Relaxed structures: F-43m AlP(111)A on P-3m1 MgBr2(0001)

4 cells of AlP(111)A on 4 of MgBr2(0001), with [10-1] along [11-20]; the film is strained by −1.0% and −1.0% in the plane and +0.6% along its normal. The learned potential PET-MAD placed the film on the substrate, for up to three pairs of terminations. DFT then relaxed up to 6 Å on each side of the interface, with the rest of the substrate held and the rest of the film rigid, and the same atoms of each slab alone.

The interface (28 Al, 24 Br, 12 Mg and 28 P atoms), relaxed in r2SCAN+rVV10:
92
Lattice="7.6472 0 0 -3.8236 6.6227 0 0 0 53.76" pbc="T T F"
Br 1.914 1.105 7.457
Br 5.737 1.105 7.457
Br 0.002 4.416 7.457
Br 3.826 4.416 7.457
Mg 0 0.002 8.96
Mg 3.824 0.002 8.96
Mg -1.912 3.314 8.96
Mg 1.912 3.314 8.96
Br 0.003 2.209 10.455
Br 3.826 2.209 10.455
Br -1.909 5.52 10.455
Br 1.914 5.52 10.455
Br 1.912 1.104 13.715
Br 5.735 1.104 13.715
Br 0 4.415 13.715
Br 3.824 4.415 13.715
Mg 0 0 15.212
Mg 3.824 0 15.212
Mg -1.912 3.311 15.212
Mg 1.912 3.311 15.212
Br 0 2.208 16.71
Br 3.824 2.208 16.71
Br -1.912 5.519 16.71
Br 1.912 5.519 16.71
Br 1.914 1.104 19.87
Br 5.737 1.098 19.909
Br 0.008 4.406 19.87
Br 3.82 4.406 19.87
Mg -1.91 3.334 21.38
Mg 1.914 3.305 21.357
Mg -3.796 6.602 21.38
Mg -0.023 6.602 21.38
Br 0.007 2.204 22.868
Br 3.821 2.204 22.868
Br -1.91 5.513 22.87
Br 1.914 5.508 22.868
Al 0.137 2.279 26.056
Al 3.681 2.278 26.055
Al 1.909 5.348 26.055
P 1.909 0.852 26.16
P 5.733 1.094 26.219
P -0.213 4.527 26.16
P 4.031 4.526 26.16
Al 1.909 1.082 28.53
Al -0.013 4.411 28.53
Al 3.832 4.411 28.529
Al 5.733 1.094 28.635
P 1.91 3.301 29.379
P 5.733 3.311 29.393
P -0.011 6.607 29.393
P 3.83 6.607 29.393
Al 1.91 3.301 31.755
Al 5.733 3.301 31.755
Al -0.002 6.612 31.755
Al 3.821 6.612 31.755
P -0.002 2.197 32.563
P 3.821 2.197 32.563
P -1.914 5.508 32.563
P 1.91 5.508 32.563
Al -0.002 2.197 34.929
Al 3.821 2.197 34.929
Al -1.914 5.508 34.929
Al 1.91 5.508 34.929
P 1.91 1.093 35.738
P 5.733 1.093 35.738
P -0.002 4.405 35.738
P 3.821 4.405 35.738
Al 1.909 1.093 38.104
Al 5.733 1.093 38.104
Al -0.002 4.405 38.104
Al 3.821 4.405 38.104
P 1.91 3.301 38.912
P 5.733 3.301 38.912
P -0.002 6.612 38.912
P 3.821 6.612 38.912
Al 1.91 3.301 41.278
Al 5.733 3.301 41.278
Al -0.002 6.612 41.278
Al 3.821 6.612 41.278
P 1.909 5.509 41.783
P -0.007 2.199 42.165
P 3.825 2.199 42.167
P -1.915 5.504 42.166
Al 1.905 5.507 43.99
Al 0.115 2.123 44.612
Al 3.684 2.121 44.613
Al -1.919 5.654 44.611
P 5.724 0.976 45.267
P 0.092 4.461 45.27
P 3.716 4.46 45.268
P 1.899 1.091 45.635
Al 1.907 5.507 46.4

The strained slab of F-43m AlP(111)A alone (28 Al and 28 P atoms), relaxed in r2SCAN+rVV10:
56
Lattice="7.6472 0 0 -3.8236 6.6227 0 0 0 33.6" pbc="T T F"
Al 0.141 2.276 6.646
Al 3.681 2.274 6.646
Al 1.911 5.341 6.646
P 1.911 0.845 6.702
P -0.212 4.523 6.703
P 4.034 4.522 6.702
P 5.735 1.089 6.766
Al 1.912 1.078 9.078
Al -0.008 4.405 9.078
Al 3.833 4.405 9.078
Al 5.736 1.089 9.188
P 1.912 3.296 9.934
P 5.736 3.308 9.945
P -0.009 6.602 9.945
P 3.834 6.602 9.945
Al 1.913 3.295 12.307
Al 5.737 3.295 12.307
Al 0.002 6.606 12.307
Al 3.825 6.606 12.307
P 0.002 2.191 13.115
P 3.825 2.191 13.115
P -1.91 5.502 13.115
P 1.913 5.502 13.115
Al 0.002 2.191 15.481
Al 3.825 2.191 15.481
Al -1.91 5.502 15.481
Al 1.913 5.502 15.481
P 1.913 1.087 16.289
P 5.737 1.087 16.289
P 0.002 4.398 16.289
P 3.825 4.398 16.289
Al 1.913 1.087 18.656
Al 5.737 1.087 18.656
Al 0.002 4.398 18.656
Al 3.825 4.398 18.656
P 1.913 3.295 19.464
P 5.737 3.295 19.464
P 0.002 6.606 19.464
P 3.825 6.606 19.464
Al 1.913 3.295 21.83
Al 5.737 3.295 21.83
Al 0.002 6.606 21.83
Al 3.825 6.606 21.83
P 1.913 5.503 22.335
P -0.003 2.193 22.717
P 3.829 2.193 22.719
P -1.911 5.497 22.718
Al 1.909 5.501 24.542
Al 0.119 2.117 25.164
Al 3.688 2.115 25.165
Al -1.915 5.648 25.163
P 5.727 0.97 25.819
P 0.096 4.455 25.822
P 3.72 4.454 25.82
P 1.903 1.085 26.187
Al 1.911 5.501 26.951

The interface (28 Al, 24 Br, 12 Mg and 28 P atoms), relaxed in r2SCAN+rVV10:
92
Lattice="7.6472 0 0 -3.8236 6.6227 0 0 0 53.76" pbc="T T F"
Br 1.914 1.105 6.836
Br 5.737 1.105 6.836
Br 0.002 4.416 6.836
Br 3.826 4.416 6.836
Mg 0 0.002 8.339
Mg 3.824 0.002 8.339
Mg -1.912 3.314 8.339
Mg 1.912 3.314 8.339
Br 0.003 2.209 9.834
Br 3.826 2.209 9.834
Br -1.909 5.52 9.834
Br 1.914 5.52 9.834
Br 1.912 1.104 13.093
Br 5.735 1.104 13.093
Br 0 4.415 13.093
Br 3.824 4.415 13.093
Mg 0 0 14.591
Mg 3.824 0 14.591
Mg -1.912 3.311 14.591
Mg 1.912 3.311 14.591
Br 0 2.208 16.088
Br 3.824 2.208 16.088
Br -1.912 5.519 16.088
Br 1.912 5.519 16.088
Br 1.915 1.079 19.37
Br 5.74 1.059 19.35
Br 0.021 4.4 19.351
Br 3.81 4.4 19.351
Mg 5.74 3.286 20.814
Mg 1.915 3.285 20.87
Mg 0.003 6.598 20.87
Mg 3.828 6.597 20.871
Br -0.02 2.196 22.343
Br 3.853 2.197 22.34
Br -1.908 5.466 22.344
Br 1.915 5.492 22.399
P 1.938 1.091 25.263
Al 0.258 0.121 26.742
Al 3.618 0.121 26.741
Al 1.939 3.03 26.742
P 1.939 5.506 27.178
Al -1.884 3.298 27.615
P 0.049 2.183 27.863
P 3.83 2.183 27.862
P -1.885 5.53 27.863
Al 1.939 5.506 29.774
Al 0.011 2.204 30.201
Al 3.867 2.204 30.199
Al -1.884 5.487 30.201
P 5.763 1.016 30.887
P 1.939 1.091 30.938
P 0.093 4.44 30.888
P 3.786 4.44 30.887
Al 1.94 1.091 33.269
Al 5.763 1.091 33.269
Al 0.028 4.403 33.269
Al 3.851 4.403 33.269
P -1.884 3.299 34.077
P 1.94 3.299 34.077
P -3.796 6.61 34.077
P 0.028 6.61 34.077
Al -1.884 3.299 36.444
Al 1.94 3.299 36.444
Al -3.796 6.61 36.444
Al 0.028 6.61 36.444
P 0.028 2.195 37.252
P 3.851 2.195 37.252
P -1.884 5.506 37.252
P 1.94 5.506 37.252
Al 0.028 2.195 39.618
Al 3.851 2.195 39.618
Al -1.884 5.506 39.618
Al 1.94 5.506 39.618
P 1.94 1.091 40.426
P 5.763 1.091 40.426
P 0.028 4.403 40.426
P 3.852 4.403 40.426
Al 1.946 1.083 42.795
Al 5.736 1.081 42.795
Al 0.017 4.419 42.796
Al 3.842 4.401 42.794
P 0.019 0.011 43.604
P -1.874 3.284 43.604
P 1.91 3.287 43.605
P 0.016 6.608 43.575
Al 2.312 3.522 45.927
Al 5.364 3.514 45.923
Al 3.836 6.16 45.924
Al 0.011 6.607 45.95
P 3.836 2.14 46.937
P -1.856 5.525 46.936
P 1.88 5.529 46.938

The strained slab of F-43m AlP(111)A alone (28 Al and 28 P atoms), relaxed in r2SCAN+rVV10:
56
Lattice="7.6472 0 0 -3.8236 6.6227 0 0 0 35.84" pbc="T T F"
P 1.94 1.093 7.07
Al 0.267 0.127 8.568
Al 3.614 0.127 8.568
Al 1.941 3.025 8.568
P 1.941 5.508 9.011
Al -1.882 3.301 9.457
P 0.052 2.184 9.697
P 3.83 2.184 9.696
P -1.883 5.534 9.697
Al 1.942 5.507 11.601
Al 0.014 2.204 12.035
Al 3.869 2.204 12.034
Al -1.882 5.489 12.035
P 5.765 1.016 12.72
P 0.095 4.441 12.72
P 3.788 4.441 12.72
P 1.942 1.091 12.771
Al 1.943 1.09 15.1
Al 5.766 1.09 15.1
Al 0.031 4.401 15.1
Al 3.855 4.401 15.1
P -1.881 3.297 15.908
P 1.943 3.297 15.908
P -3.793 6.609 15.908
P 0.031 6.609 15.908
Al -1.881 3.298 18.274
Al 1.943 3.298 18.274
Al -3.793 6.609 18.274
Al 0.031 6.609 18.274
P 0.031 2.194 19.083
P 3.855 2.194 19.083
P -1.881 5.505 19.083
P 1.943 5.505 19.083
Al 0.031 2.194 21.449
Al 3.855 2.194 21.449
Al -1.881 5.505 21.449
Al 1.943 5.505 21.449
P 1.943 1.09 22.257
P 5.766 1.09 22.257
P 0.031 4.401 22.257
P 3.855 4.401 22.257
Al 1.949 1.082 24.627
Al 5.739 1.079 24.626
Al 0.021 4.418 24.627
Al 3.845 4.4 24.625
P 0.022 0.01 25.435
P -1.871 3.283 25.435
P 1.913 3.286 25.436
P 0.019 6.607 25.406
Al 2.315 3.521 27.758
Al 5.368 3.512 27.754
Al 3.839 6.158 27.756
Al 0.014 6.605 27.781
P 3.839 2.139 28.767
P -1.852 5.523 28.767
P 1.883 5.528 28.769
